Relaxed point defects in Ba4La2Ti3Nb2O18 (R-3m)

Each is one defect in a periodic cell, named by the atoms that it adds and removes. Nearby atoms may have rearranged, and its site needn't be the most stable one. Unless it was free, the lattice is the bulk crystal's, which may come from another functional.

O in place of one Ba atom (Ba11La6Nb6O55Ti9, charge -3, atomic moments summing to 0.9 μB), loosely relaxed in r2SCAN:
87
Lattice="-8.5016 4.9084 0 0 9.8168 0 -2.8339 -1.6361 -13.8605" pbc="T T T"
Ti -8.434 8.123 -13.781
Ti -2.935 8.188 -13.781
O -4.205 4.025 -12.779
O -9.92 4.05 -12.774
O -7.097 8.976 -12.754
Ba -2.86 1.661 -12.729
O -8.533 6.561 -12.667
O -2.77 6.576 -12.65
Ba -8.493 11.479 -12.732
O -5.664 1.629 -12.574
O -9.826 8.984 -12.585
O -4.141 9.022 -12.588
O -7.03 3.948 -12.401
Ti -2.918 4.971 -11.57
Ti -5.707 9.834 -11.559
Ti -8.48 4.917 -11.547
O -10.101 5.574 -10.561
O -3.009 3.244 -10.501
O -8.752 3.265 -10.462
O -4.383 5.566 -10.548
O -5.843 8.18 -10.479
O -7.253 10.47 -10.539
La -5.563 3.341 -10.379
La -8.393 8.231 -10.358
O -10.11 10.619 -10.359
O -4.415 0.756 -10.339
O -7.362 5.744 -10.31
La -2.769 8.267 -10.331
Nb -5.688 6.58 -9.189
Nb -2.841 1.639 -9.127
Nb -8.542 11.459 -9.118
O -6.982 2.465 -8.442
O -9.797 7.372 -8.419
O -4.142 7.372 -8.428
O -5.676 4.868 -8.322
O -8.513 9.766 -8.257
O -2.818 -0.045 -8.242
O -4.236 2.482 -8.182
O -7.046 7.408 -8.169
O -9.915 12.287 -8.137
Ba -8.485 4.929 -7.818
Ba -2.853 4.927 -7.831
Ba -5.665 9.821 -7.806
Ba -5.679 3.283 -6.049
Ba -8.533 8.199 -6.011
Ba -2.847 8.182 -5.989
O -1.453 0.719 -5.602
O -2.77 3.295 -5.603
O -4.278 5.678 -5.615
O -7.131 10.53 -5.597
O -8.354 13.116 -5.646
O -7.215 5.794 -5.495
O -1.537 5.785 -5.481
O -5.557 8.251 -5.549
O -4.397 10.696 -5.461
Nb -2.848 1.618 -4.685
Nb -5.707 6.565 -4.697
Nb -8.504 11.495 -4.709
La -2.975 4.861 -3.624
O -1.227 2.382 -3.452
La -5.708 9.763 -3.468
La -8.656 4.943 -3.442
O -5.637 4.923 -3.369
O -4.077 7.308 -3.359
O -1.205 7.721 -3.396
O -6.851 12.15 -3.449
O -4.073 2.675 -3.291
O -6.93 7.569 -3.33
O -8.543 9.834 -3.326
O -2.839 9.852 -3.319
Ti -5.694 3.268 -2.279
Ti -8.572 8.25 -2.243
Ti -2.854 8.113 -2.098
O -2.326 6.167 -1.744
O -4.437 9.137 -1.362
O -7.133 4.073 -1.272
O -8.507 6.462 -1.207
O -5.633 11.521 -1.161
Ba -2.849 1.653 -1.079
O -1.437 3.941 -1.132
O -4.221 4.272 -1.053
Ba -5.79 6.557 -1.13
O -7.104 9.071 -1.105
O -1.399 9.057 -1.136
Ba -8.398 11.487 -1.083
O -3.325 7.101 -0.358
Ti -2.872 5.188 -0.027

O in place of one La atom (Ba12La5Nb6O55Ti9, charge -1), loosely relaxed in r2SCAN:
87
Lattice="-8.5016 4.9084 0 0 9.8168 0 -2.8339 -1.6361 -13.8605" pbc="T T T"
Ti -5.669 3.269 -13.836
Ti -2.835 8.097 -13.838
Ti -8.511 8.17 -13.833
Ba -2.836 1.615 -12.757
O -9.875 4.142 -12.785
O -4.27 4.094 -12.768
Ba -5.664 6.544 -12.752
O -2.808 6.56 -12.772
O -4.288 9.034 -12.766
O -5.661 1.736 -12.69
O -7.034 4.132 -12.676
O -8.459 6.642 -12.705
O -9.888 8.975 -12.745
O -7.122 9.054 -12.718
Ba -8.51 11.454 -12.749
Ti -8.609 4.817 -11.571
Ti -5.567 9.725 -11.577
Ti -2.844 4.927 -11.526
O -2.871 3.304 -10.568
O -4.335 0.906 -10.505
O -8.398 3.35 -10.472
O -4.339 5.562 -10.534
O -9.852 5.843 -10.534
O -7.148 5.832 -10.467
O -5.826 8.262 -10.47
O -9.85 10.45 -10.521
O -7.042 10.749 -10.487
La -5.577 3.182 -10.393
La -8.587 8.095 -10.387
Nb -5.748 6.467 -9.26
Nb -8.432 11.377 -9.264
Nb -2.841 1.513 -9.154
O -2.84 7.492 -9.189
O -4.312 2.491 -8.382
O -9.865 7.409 -8.4
O -5.698 4.869 -8.291
O -4.002 7.34 -8.331
O -8.467 9.786 -8.28
O -10.176 12.236 -8.316
O -7.187 2.484 -8.211
O -6.97 7.383 -8.176
O -2.837 0.089 -8.013
Ba -2.843 4.806 -7.87
Ba -8.543 4.876 -7.835
Ba -5.632 9.784 -7.833
Ba -5.676 3.228 -6.057
Ba -8.506 8.151 -6.053
Ba -2.851 8.172 -5.889
O -2.914 3.275 -5.654
O -1.319 0.85 -5.559
O -4.177 5.73 -5.589
O -5.72 8.188 -5.624
O -7.013 10.639 -5.594
O -8.608 13.094 -5.631
O -7.116 5.581 -5.525
O -1.454 5.598 -5.512
O -4.303 10.524 -5.432
Nb -5.68 6.502 -4.752
Nb -2.818 1.63 -4.733
Nb -8.501 11.418 -4.744
O -1.437 2.701 -3.455
La -8.55 4.805 -3.532
La -2.884 4.805 -3.537
La -5.765 9.697 -3.544
O -7.084 12.504 -3.461
O -4.23 2.566 -3.378
O -7.1 7.413 -3.412
O -1.424 7.404 -3.385
O -4.25 7.588 -3.448
O -5.483 4.988 -3.327
O -8.294 9.88 -3.343
O -2.59 9.876 -3.326
Ti -5.658 3.267 -2.31
Ti -8.51 8.158 -2.297
Ti -2.849 8.181 -2.298
O -8.55 6.56 -1.259
O -5.706 11.47 -1.258
O -7.123 4.175 -1.204
O -1.453 4.162 -1.223
O -2.881 6.558 -1.241
O -7.027 8.999 -1.182
O -4.251 9.081 -1.214
Ba -2.844 1.652 -1.135
O -4.229 4.114 -1.141
Ba -5.665 6.563 -1.136
O -1.359 9.006 -1.139
Ba -8.506 11.438 -1.144

O in place of one La atom (Ba12La5Nb6O55Ti9, charge -3), loosely relaxed in r2SCAN:
87
Lattice="-8.5016 4.9084 0 0 9.8168 0 -2.8339 -1.6361 -13.8605" pbc="T T T"
Ti -5.641 3.28 -13.832
Ti -8.486 8.183 -13.821
Ti -2.849 8.166 -13.748
O -4.206 4.043 -12.865
O -5.633 1.686 -12.782
O -9.871 4.122 -12.803
O -2.815 6.542 -12.791
Ba -5.664 6.555 -12.754
O -7.098 9.025 -12.783
O -4.245 9.004 -12.787
Ba -2.823 1.61 -12.732
O -7.006 4.085 -12.707
O -8.442 6.604 -12.731
O -9.861 8.974 -12.743
Ba -8.515 11.464 -12.725
Ti -8.545 4.874 -11.522
Ti -2.844 4.907 -11.519
Ti -5.661 9.805 -11.515
O -4.432 5.44 -10.678
O -2.873 3.293 -10.573
O -7.028 10.698 -10.578
O -4.325 0.899 -10.506
O -8.441 3.307 -10.514
O -7.109 5.69 -10.48
O -9.808 5.872 -10.515
O -5.908 8.228 -10.523
O -9.909 10.5 -10.47
La -5.647 3.229 -10.306
La -8.513 8.167 -10.253
Nb -5.647 6.53 -9.235
Nb -2.834 1.536 -9.147
Nb -8.584 11.514 -9.141
O -3.766 7.196 -9.033
O -7.022 2.522 -8.382
O -7.179 7.329 -8.353
O -9.911 7.473 -8.363
O -8.403 9.772 -8.362
O -4.277 2.492 -8.333
O -5.59 4.893 -8.308
O -2.804 0.055 -8.072
O -9.802 12.234 -7.986
Ba -5.68 9.856 -7.861
Ba -8.507 4.912 -7.829
Ba -2.813 4.928 -7.829
O -4.487 7.473 -7.782
Ba -5.653 3.284 -6.067
Ba -8.475 8.188 -6.103
Ba -2.777 8.217 -5.909
O -7.051 10.653 -5.711
O -1.331 0.825 -5.58
O -2.818 3.319 -5.649
O -7.103 5.726 -5.626
O -4.177 5.666 -5.525
O -1.451 5.656 -5.493
O -5.708 8.278 -5.525
O -4.326 10.632 -5.496
O -8.455 13.188 -5.509
Nb -2.807 1.667 -4.756
Nb -5.656 6.552 -4.753
Nb -8.45 11.45 -4.755
O -1.352 2.525 -3.461
La -8.459 4.942 -3.509
La -2.841 4.875 -3.536
La -5.687 9.83 -3.519
O -4.172 2.585 -3.396
O -5.699 4.897 -3.413
O -7.093 7.315 -3.389
O -4.2 7.411 -3.425
O -1.395 7.377 -3.383
O -8.302 9.791 -3.429
O -2.755 9.818 -3.406
O -6.961 12.22 -3.445
Ti -5.655 3.29 -2.295
Ti -8.478 8.17 -2.302
Ti -2.802 8.189 -2.3
O -7.117 4.104 -1.261
O -1.452 4.137 -1.318
O -4.273 9.042 -1.256
Ba -2.82 1.651 -1.159
O -4.239 4.137 -1.213
O -8.511 6.534 -1.241
O -2.842 6.541 -1.232
O -7.038 9.002 -1.204
O -1.374 9.028 -1.205
O -5.646 11.436 -1.243
Ba -8.474 11.455 -1.17
Ba -5.646 6.551 -1.147

O in place of one La atom (Ba12La5Nb6O55Ti9, charge -5), loosely relaxed in r2SCAN:
87
Lattice="-8.5016 4.9084 0 0 9.8168 0 -2.8339 -1.6361 -13.8605" pbc="T T T"
Ti -5.686 3.272 -13.846
Ti -2.82 8.142 -13.763
Ti -8.496 8.152 -13.832
O -5.667 1.662 -12.817
O -9.904 4.109 -12.82
O -7.049 4.065 -12.753
O -4.266 4.057 -12.754
O -2.835 6.531 -12.808
O -8.452 6.573 -12.801
O -9.903 8.951 -12.773
O -7.136 8.989 -12.779
O -4.274 9.006 -12.811
Ba -8.515 11.447 -12.751
Ba -2.831 1.604 -12.73
Ba -5.647 6.549 -12.74
Ti -8.536 4.894 -11.497
Ti -2.842 4.864 -11.506
Ti -5.615 9.813 -11.52
O -4.356 0.966 -10.565
O -7.094 5.691 -10.581
O -9.761 5.951 -10.574
O -7.019 10.702 -10.595
O -8.428 3.307 -10.503
O -2.844 3.3 -10.513
O -4.278 5.605 -10.522
O -5.826 8.227 -10.493
O -9.852 10.463 -10.538
La -5.655 3.207 -10.299
La -8.512 8.123 -10.279
Nb -5.591 6.555 -9.165
Nb -8.576 11.448 -9.17
Nb -2.828 1.438 -9.012
O -2.702 -0.37 -8.843
O -4.384 2.475 -8.435
O -5.707 4.825 -8.365
O -9.831 7.383 -8.369
O -8.382 9.704 -8.395
O -7.063 2.451 -8.348
O -7.145 7.287 -8.336
O -4.312 7.276 -8.072
O -9.874 12.089 -8.049
Ba -2.836 4.844 -7.862
Ba -8.521 4.858 -7.845
Ba -5.623 9.793 -7.823
O -3.006 1.005 -6.89
Ba -5.69 3.237 -6.093
Ba -8.485 8.142 -6.075
Ba -2.813 8.157 -6.058
O -7.18 10.556 -5.792
O -7.045 5.658 -5.708
O -2.825 3.357 -5.607
O -4.187 5.646 -5.574
O -5.692 8.207 -5.613
O -8.467 13.116 -5.602
O -1.503 5.665 -5.524
O -1.103 0.803 -5.319
O -4.681 10.678 -5.148
Nb -2.871 1.557 -4.984
Nb -5.668 6.508 -4.78
Nb -8.478 11.412 -4.78
La -2.814 4.774 -3.584
O -1.438 2.6 -3.461
La -8.503 4.872 -3.491
O -2.812 9.808 -3.453
O -6.988 12.238 -3.474
O -4.157 2.703 -3.408
O -5.764 4.915 -3.395
O -7.125 7.365 -3.449
O -4.228 7.395 -3.43
O -1.4 7.419 -3.409
La -5.721 9.692 -3.421
O -8.398 9.817 -3.409
Ti -5.632 3.255 -2.354
Ti -2.807 8.186 -2.351
Ti -8.552 8.138 -2.338
O -1.448 4.135 -1.252
O -8.531 6.528 -1.274
O -4.291 9.037 -1.27
O -5.649 11.432 -1.276
Ba -2.835 1.628 -1.197
O -7.137 4.094 -1.227
O -4.25 4.147 -1.203
Ba -5.667 6.533 -1.164
O -2.83 6.552 -1.209
O -7.065 8.993 -1.22
O -1.401 9.027 -1.233
Ba -8.496 11.437 -1.165

O in place of one La atom (Ba12La5Nb6O55Ti9, charge -2, atomic moments summing to 0.9 μB), loosely relaxed in r2SCAN:
87
Lattice="-8.5016 4.9084 0 0 9.8168 0 -2.8339 -1.6361 -13.8605" pbc="T T T"
Ti -5.667 3.275 -13.829
Ti -2.892 8.143 -13.765
Ti -8.497 8.17 -13.83
Ba -2.837 1.611 -12.751
O -9.849 4.138 -12.817
O -4.202 4.071 -12.83
Ba -5.662 6.541 -12.759
O -2.795 6.551 -12.782
O -9.837 8.989 -12.754
O -4.232 9.011 -12.788
O -7.072 9.056 -12.818
O -5.626 1.711 -12.749
O -6.988 4.104 -12.698
O -8.424 6.614 -12.699
Ba -8.522 11.457 -12.744
Ti -8.61 4.84 -11.564
Ti -2.854 4.891 -11.537
Ti -5.694 9.798 -11.538
O -2.761 3.278 -10.588
O -4.356 5.449 -10.568
O -5.942 8.221 -10.557
O -7.03 10.695 -10.576
O -4.338 0.9 -10.508
O -8.412 3.297 -10.518
O -7.111 5.685 -10.463
O -9.833 5.801 -10.514
O -9.885 10.506 -10.504
La -5.714 3.179 -10.311
La -8.602 8.187 -10.3
Nb -5.772 6.479 -9.293
Nb -2.861 1.512 -9.159
O -3.882 7.543 -9.21
Nb -8.622 11.493 -9.154
O -7.045 2.477 -8.368
O -4.28 2.522 -8.365
O -9.901 7.395 -8.358
O -8.443 9.764 -8.358
O -5.65 4.907 -8.27
O -7.099 7.358 -8.288
O -2.871 0.053 -8.049
O -9.897 12.198 -8.048
O -4.288 7.373 -7.926
Ba -2.821 4.847 -7.84
Ba -8.553 4.871 -7.816
Ba -5.72 9.859 -7.843
Ba -5.683 3.262 -6.05
Ba -8.509 8.168 -6.058
Ba -2.769 8.205 -5.848
O -2.886 3.29 -5.675
O -7.05 10.64 -5.681
O -1.341 0.835 -5.582
O -4.181 5.737 -5.616
O -5.708 8.223 -5.633
O -8.513 13.135 -5.568
O -7.123 5.65 -5.533
O -1.457 5.608 -5.431
O -4.327 10.573 -5.418
Nb -5.666 6.542 -4.759
Nb -2.821 1.662 -4.735
Nb -8.467 11.428 -4.734
O -1.32 2.64 -3.509
La -8.555 4.846 -3.507
La -2.93 4.832 -3.517
O -4.159 7.522 -3.477
La -5.753 9.745 -3.508
O -6.942 12.374 -3.501
O -4.106 2.604 -3.351
O -5.46 4.961 -3.369
O -7.002 7.422 -3.377
O -8.203 9.868 -3.351
O -1.316 7.455 -3.349
O -2.577 9.868 -3.343
Ti -5.669 3.28 -2.293
Ti -8.497 8.165 -2.296
Ti -2.817 8.183 -2.296
O -7.082 4.125 -1.276
O -1.42 4.137 -1.287
O -8.512 6.535 -1.283
O -2.841 6.541 -1.256
O -5.658 11.431 -1.285
Ba -5.65 6.552 -1.154
O -4.235 9.041 -1.245
Ba -2.822 1.652 -1.146
O -4.209 4.123 -1.147
O -7.013 8.988 -1.149
O -1.351 9.01 -1.141
Ba -8.479 11.442 -1.15

O in place of one La atom (Ba12La5Nb6O55Ti9, charge -4, atomic moments summing to 0.9 μB), loosely relaxed in r2SCAN:
87
Lattice="-8.5016 4.9084 0 0 9.8168 0 -2.8339 -1.6361 -13.8605" pbc="T T T"
Ti -5.696 3.26 -13.84
Ti -2.849 8.136 -13.751
Ti -8.488 8.152 -13.816
O -5.636 1.677 -12.756
O -9.896 4.11 -12.845
O -4.238 4.057 -12.784
O -2.81 6.532 -12.782
O -8.444 6.578 -12.762
O -9.867 8.979 -12.769
O -7.102 8.997 -12.803
O -4.245 9.013 -12.793
Ba -2.835 1.605 -12.726
O -7.011 4.072 -12.745
Ba -5.651 6.534 -12.731
Ba -8.52 11.449 -12.744
Ti -8.558 4.894 -11.493
Ti -2.842 4.877 -11.517
Ti -5.632 9.805 -11.507
O -2.757 3.279 -10.558
O -7.116 5.659 -10.554
O -9.802 5.906 -10.56
O -7.046 10.629 -10.581
O -4.353 0.909 -10.474
O -8.443 3.287 -10.509
O -4.302 5.544 -10.505
O -5.837 8.194 -10.526
O -9.875 10.495 -10.523
La -5.719 3.258 -10.3
La -8.54 8.137 -10.289
Nb -5.617 6.555 -9.169
Nb -8.6 11.46 -9.169
Nb -2.867 1.542 -9.054
O -2.509 -0.312 -8.663
O -4.339 2.707 -8.503
O -7.038 2.424 -8.378
O -8.453 9.716 -8.394
O -5.774 4.873 -8.307
O -7.161 7.322 -8.346
O -9.879 7.399 -8.348
O -4.309 7.319 -8.14
O -9.86 12.096 -8.02
Ba -2.855 4.905 -7.868
Ba -5.713 9.76 -7.909
Ba -8.485 4.876 -7.844
O -3.306 0.876 -7.165
Ba -5.684 3.218 -6.115
Ba -8.514 8.147 -6.093
Ba -2.856 8.169 -6.052
O -7.154 10.58 -5.805
O -2.892 3.261 -5.724
O -5.718 8.179 -5.68
O -7.123 5.637 -5.557
O -4.213 5.654 -5.602
O -8.501 13.106 -5.612
O -1.273 0.755 -5.513
O -1.509 5.612 -5.445
O -4.56 10.61 -5.104
Nb -2.863 1.591 -4.864
Nb -5.668 6.531 -4.772
Nb -8.469 11.399 -4.78
O -1.352 2.619 -3.57
La -8.576 4.829 -3.557
La -2.909 4.783 -3.559
O -4.166 7.484 -3.499
O -6.929 12.292 -3.538
O -4.067 2.692 -3.368
O -5.569 4.948 -3.356
O -7.032 7.426 -3.405
O -1.317 7.477 -3.372
La -5.779 9.675 -3.38
O -8.293 9.851 -3.373
O -2.605 9.865 -3.355
Ti -5.661 3.261 -2.338
Ti -8.54 8.132 -2.318
Ti -2.785 8.184 -2.327
O -7.122 4.066 -1.276
O -1.452 4.101 -1.297
O -8.545 6.495 -1.324
O -2.843 6.499 -1.279
O -4.297 9.02 -1.275
O -5.659 11.398 -1.308
Ba -2.835 1.625 -1.167
Ba -5.667 6.528 -1.158
O -7.078 8.966 -1.166
Ba -8.493 11.43 -1.151
O -4.249 4.1 -1.135
O -1.417 8.973 -1.133

O in place of one Ti atom (Ba12La6Nb6O55Ti8, charge -2), loosely relaxed in r2SCAN:
87
Lattice="-8.5016 4.9084 0 0 9.8168 0 -2.8339 -1.6361 -13.8605" pbc="T T T"
Ti -8.492 8.223 -13.854
Ba -5.671 6.534 -12.842
Ba -2.808 1.653 -12.707
O -4.256 3.966 -12.738
O -8.574 6.558 -12.692
O -7.11 8.891 -12.717
Ba -8.48 11.45 -12.713
O -5.751 1.567 -12.645
O -9.85 4.018 -12.615
O -7.014 4.11 -12.633
O -9.919 9.035 -12.576
O -2.828 6.573 -12.533
O -4.137 9.085 -12.511
Ti -8.479 4.906 -11.569
Ti -2.796 4.957 -11.538
Ti -5.601 9.828 -11.548
O -4.46 5.493 -10.574
O -8.375 3.282 -10.454
O -2.86 3.257 -10.468
O -10.044 5.547 -10.507
O -5.671 8.161 -10.507
O -7.271 10.393 -10.505
O -4.492 0.981 -10.357
O -7.284 5.9 -10.427
La -5.563 3.3 -10.322
La -8.359 8.19 -10.317
La -2.672 8.218 -10.348
O -10.115 10.724 -10.329
Nb -5.635 6.545 -9.168
Nb -2.799 1.675 -9.114
Nb -8.429 11.436 -9.104
O -9.749 7.325 -8.351
O -4.066 7.275 -8.427
O -2.906 -0.052 -8.329
O -6.887 2.362 -8.331
O -5.75 4.848 -8.32
O -9.827 12.4 -8.265
O -4.153 2.571 -8.166
O -7.002 7.46 -8.232
O -8.546 9.782 -8.206
Ba -8.451 4.928 -7.847
Ba -2.771 4.923 -7.816
Ba -5.593 9.817 -7.831
Ba -2.794 8.196 -6.127
Ba -5.619 3.292 -6.034
Ba -8.485 8.171 -6.027
O -4.3 5.64 -5.716
O -1.437 0.753 -5.648
O -5.562 8.279 -5.595
O -7.1 10.496 -5.633
O -8.338 13.13 -5.596
O -2.74 3.405 -5.499
O -7.225 5.788 -5.528
O -1.544 5.884 -5.482
O -4.336 10.731 -5.548
Nb -5.621 6.591 -4.792
Nb -8.405 11.441 -4.759
Nb -2.803 1.705 -4.749
O -3.175 9.505 -3.765
La -8.372 4.967 -3.629
O -5.875 4.711 -3.481
La -2.872 5.197 -3.473
O -1.599 7.704 -3.523
O -4.381 6.999 -3.373
O -7.125 7.548 -3.416
O -8.844 9.815 -3.361
La -5.608 9.751 -3.425
O -1.356 2.086 -3.314
O -4.273 2.332 -3.293
O -7.117 12.05 -3.326
O -2.224 8.855 -2.88
Ti -5.624 3.245 -2.268
Ti -8.53 8.217 -2.259
O -4.588 9.128 -1.267
O -1.531 3.897 -1.151
O -7.117 4.089 -1.171
O -4.318 4.06 -1.188
O -2.783 6.251 -1.176
O -7.251 9.104 -1.18
Ba -2.813 1.504 -1.12
O -8.394 6.543 -1.112
Ba -5.597 6.594 -1.145
Ba -8.591 11.543 -1.122
O -5.766 11.476 -1.083
O -1.284 9.085 -0.811
Ti -2.789 4.89 0
Ti -8.412 4.956 -0.035

O in place of one Ti atom (Ba12La6Nb6O55Ti8, charge -1, atomic moments summing to 0.9 μB), loosely relaxed in r2SCAN:
87
Lattice="-8.5016 4.9084 0 0 9.8168 0 -2.8339 -1.6361 -13.8605" pbc="T T T"
Ti -5.614 3.281 -13.843
Ti -8.486 8.223 -13.843
Ba -5.657 6.563 -12.886
O -5.758 1.575 -12.676
Ba -2.811 1.665 -12.701
O -4.243 3.966 -12.718
O -8.585 6.573 -12.719
O -7.097 8.885 -12.706
Ba -8.484 11.471 -12.712
O -9.841 4.017 -12.634
O -6.997 4.126 -12.641
O -2.871 6.578 -12.648
O -9.907 9.062 -12.574
O -4.132 9.078 -12.559
Ti -8.483 4.916 -11.571
Ti -2.799 4.964 -11.549
Ti -5.618 9.843 -11.55
O -4.456 5.524 -10.604
O -10.039 5.556 -10.517
O -7.271 5.962 -10.48
O -5.591 8.205 -10.496
O -7.26 10.403 -10.524
O -4.465 1.018 -10.402
O -8.324 3.327 -10.442
O -2.802 3.325 -10.425
O -10.137 10.847 -10.396
La -5.575 3.307 -10.337
La -8.367 8.187 -10.322
La -2.729 8.231 -10.346
Nb -5.634 6.549 -9.186
Nb -2.799 1.673 -9.113
Nb -8.44 11.45 -9.117
O -5.775 4.831 -8.381
O -4.069 7.268 -8.418
O -2.912 -0.059 -8.336
O -6.894 2.337 -8.326
O -9.744 7.286 -8.328
O -8.591 9.762 -8.281
O -4.159 2.551 -8.162
O -7 7.469 -8.248
O -9.815 12.401 -8.238
Ba -8.458 4.908 -7.834
Ba -2.776 4.926 -7.841
Ba -5.586 9.802 -7.843
Ba -8.459 8.138 -6.062
Ba -2.791 8.202 -6.101
Ba -5.663 3.261 -6.048
O -4.356 5.585 -5.818
O -7.146 10.475 -5.702
O -1.456 0.707 -5.589
O -2.728 3.368 -5.575
O -7.231 5.798 -5.542
O -5.53 8.269 -5.547
O -8.389 13.12 -5.484
O -1.625 5.908 -5.393
O -4.325 10.657 -5.434
Nb -5.589 6.541 -4.814
Nb -8.424 11.382 -4.755
Nb -2.794 1.738 -4.737
La -8.352 5.061 -3.587
O -5.901 4.681 -3.525
O -3.075 9.469 -3.487
La -2.865 4.964 -3.399
O -4.27 6.814 -3.409
O -7.08 7.535 -3.378
O -1.474 7.903 -3.354
O -8.826 9.801 -3.37
La -5.673 9.809 -3.419
O -1.357 2.144 -3.321
O -4.201 2.411 -3.303
O -7.061 11.939 -3.335
O -2.611 8.393 -2.776
Ti -5.663 3.269 -2.243
Ti -8.493 8.215 -2.22
O -4.608 9.131 -1.277
O -1.533 3.922 -1.169
O -7.116 4.104 -1.214
O -4.32 4.11 -1.22
O -2.74 6.271 -1.17
Ba -5.574 6.602 -1.151
O -7.247 9.156 -1.177
Ba -2.84 1.564 -1.099
O -8.359 6.587 -1.101
Ba -8.57 11.544 -1.108
O -5.728 11.505 -1.075
O -1.286 9.219 -1.015
Ti -8.462 4.962 -0.023

O in place of one Ti atom (Ba12La6Nb6O55Ti8, charge -3, atomic moments summing to 0.9 μB), loosely relaxed in r2SCAN:
87
Lattice="-8.5016 4.9084 0 0 9.8168 0 -2.8339 -1.6361 -13.8605" pbc="T T T"
O -2.863 6.511 -12.981
Ba -2.836 1.455 -12.848
O -4.198 4.071 -12.839
Ba -5.62 6.615 -12.761
O -7.092 9.041 -12.782
Ba -8.527 11.512 -12.837
O -9.701 4.207 -12.719
O -6.931 4.199 -12.71
O -9.887 9.067 -12.697
O -5.677 1.746 -12.565
O -8.494 6.721 -12.575
O -4.306 9.068 -12.424
O -2.403 6.815 -11.745
Ti -8.537 4.875 -11.567
Ti -5.702 9.864 -11.595
Ti -2.875 4.709 -11.499
O -3.004 3.066 -10.676
O -8.293 3.255 -10.561
O -4.362 5.447 -10.499
O -5.823 8.183 -10.462
O -7.303 10.471 -10.51
O -9.995 5.575 -10.408
O -7.136 5.774 -10.415
La -8.4 8.202 -10.438
La -5.73 3.334 -10.35
O -9.977 10.162 -10.252
O -4.456 0.797 -10.249
La -3.046 8.516 -10.186
Nb -2.878 1.738 -9.083
Nb -5.762 6.549 -9.108
Nb -8.493 11.42 -9.145
O -9.99 12.412 -8.488
O -7.001 2.455 -8.353
O -4.213 7.43 -8.388
O -9.86 7.537 -8.43
O -4.259 2.675 -8.255
O -5.773 4.902 -8.206
O -7.151 7.41 -8.185
O -2.889 0.103 -8.123
O -8.499 9.908 -8.058
Ba -8.542 4.932 -7.82
Ba -2.837 5.005 -7.826
Ba -5.723 9.846 -7.787
Ba -5.692 3.323 -6.038
Ba -8.522 8.166 -5.999
Ba -2.83 8.2 -6.023
O -8.428 13.072 -5.765
O -2.801 3.318 -5.691
O -4.288 5.676 -5.725
O -5.571 8.216 -5.681
O -1.441 0.703 -5.589
O -7.12 10.467 -5.609
O -1.561 5.769 -5.509
O -4.409 10.72 -5.53
O -7.22 5.73 -5.336
Nb -2.848 1.671 -4.778
Nb -5.622 6.577 -4.755
Nb -8.5 11.471 -4.793
O -1.232 2.487 -3.58
La -2.893 4.901 -3.563
La -5.717 9.831 -3.593
O -6.786 12.165 -3.609
O -4.07 7.271 -3.537
O -5.427 4.91 -3.413
O -1.248 7.624 -3.443
O -6.882 7.69 -3.397
O -2.95 9.849 -3.387
O -8.528 9.931 -3.359
O -3.956 2.65 -3.34
La -8.595 4.938 -3.322
Ti -5.636 3.262 -2.375
Ti -8.507 8.199 -2.365
Ti -2.83 8.216 -2.315
O -7.042 4.015 -1.537
O -8.459 6.599 -1.479
O -2.811 6.445 -1.312
O -1.573 8.966 -1.258
O -5.603 11.371 -1.291
O -1.479 4.051 -1.241
Ba -5.74 6.499 -1.163
O -4.36 8.912 -1.21
Ba -8.488 11.497 -1.213
Ba -2.741 1.604 -1.116
O -4.223 4.099 -1.083
O -7.103 9.065 -1.094
Ti -2.832 4.96 -0.052
Ti -5.689 9.807 -0.055

O in place of one Ti atom (Ba12La6Nb6O55Ti8, charge -5, atomic moments summing to 0.9 μB), loosely relaxed in r2SCAN:
87
Lattice="-8.5016 4.9084 0 0 9.8168 0 -2.8339 -1.6361 -13.8605" pbc="T T T"
O -4.198 3.997 -12.731
O -7.035 4.179 -12.695
O -8.607 6.548 -12.729
O -2.928 6.543 -12.683
O -7.034 8.91 -12.695
O -4.196 9.089 -12.711
Ba -8.505 11.457 -12.671
Ba -2.835 1.639 -12.635
Ba -5.663 6.546 -12.597
O -5.778 1.672 -12.431
O -9.896 3.981 -12.419
O -9.828 9.071 -12.421
Ti -8.439 4.923 -11.642
Ti -2.875 4.95 -11.638
Ti -5.697 9.762 -11.639
O -4.423 5.435 -10.472
O -7.249 6.016 -10.47
O -5.359 8.19 -10.454
O -4.378 0.957 -10.392
O -8.119 3.318 -10.431
O -2.678 3.309 -10.402
O -9.968 5.575 -10.394
La -8.581 8.162 -10.35
O -7.252 10.284 -10.443
O -10.142 10.927 -10.418
La -5.615 3.218 -10.345
La -2.819 8.252 -10.346
Nb -2.84 1.636 -9.096
Nb -5.67 6.54 -9.122
Nb -8.505 11.457 -9.137
O -2.967 -0.062 -8.264
O -6.933 2.292 -8.304
O -5.85 4.854 -8.288
O -4.105 7.232 -8.322
O -7.05 7.506 -8.266
O -8.672 9.787 -8.263
O -9.85 12.48 -8.293
O -4.227 2.603 -8.237
O -9.821 7.308 -8.25
Ba -8.488 4.934 -7.892
Ba -2.835 4.884 -7.893
Ba -5.682 9.81 -7.897
Ba -5.67 3.26 -6.025
Ba -8.507 8.183 -5.992
Ba -2.83 8.18 -6.041
O -4.351 5.6 -5.783
O -4.312 10.767 -5.76
O -8.348 13.063 -5.775
O -1.433 0.731 -5.733
O -1.491 5.785 -5.717
O -5.589 8.201 -5.74
O -2.712 3.397 -5.462
O -7.264 5.769 -5.456
O -7.04 10.462 -5.472
Nb -2.826 1.593 -4.779
Nb -5.638 6.562 -4.788
Nb -8.535 11.466 -4.779
La -8.66 4.776 -3.688
La -2.884 5.091 -3.695
La -5.468 9.749 -3.707
O -4.213 7.168 -3.597
O -1.261 7.505 -3.587
O -3.013 9.873 -3.589
O -1.169 2.153 -3.353
O -4.281 2.458 -3.364
O -5.653 4.871 -3.374
O -6.947 7.732 -3.354
O -8.888 9.75 -3.355
O -7.058 12.29 -3.371
Ti -5.666 3.272 -2.293
Ti -8.503 8.18 -2.293
O -2.691 5.787 -1.491
O -4.976 9.267 -1.49
O -0.84 9.497 -1.471
Ba -5.281 6.681 -1.235
Ba -0.307 6.81 -1.23
Ba -2.919 11.052 -1.236
O -1.504 3.552 -0.984
O -4.246 3.83 -1.015
O -6.86 4.232 -1.016
O -7.994 6.738 -0.981
O -2.845 8.17 -0.985
O -7.504 9.34 -0.986
O -5.905 11.589 -1.003
Ti -2.776 4.622 -0.152
Ti -5.949 9.916 -0.151
Ti -8.276 5.107 -0.148
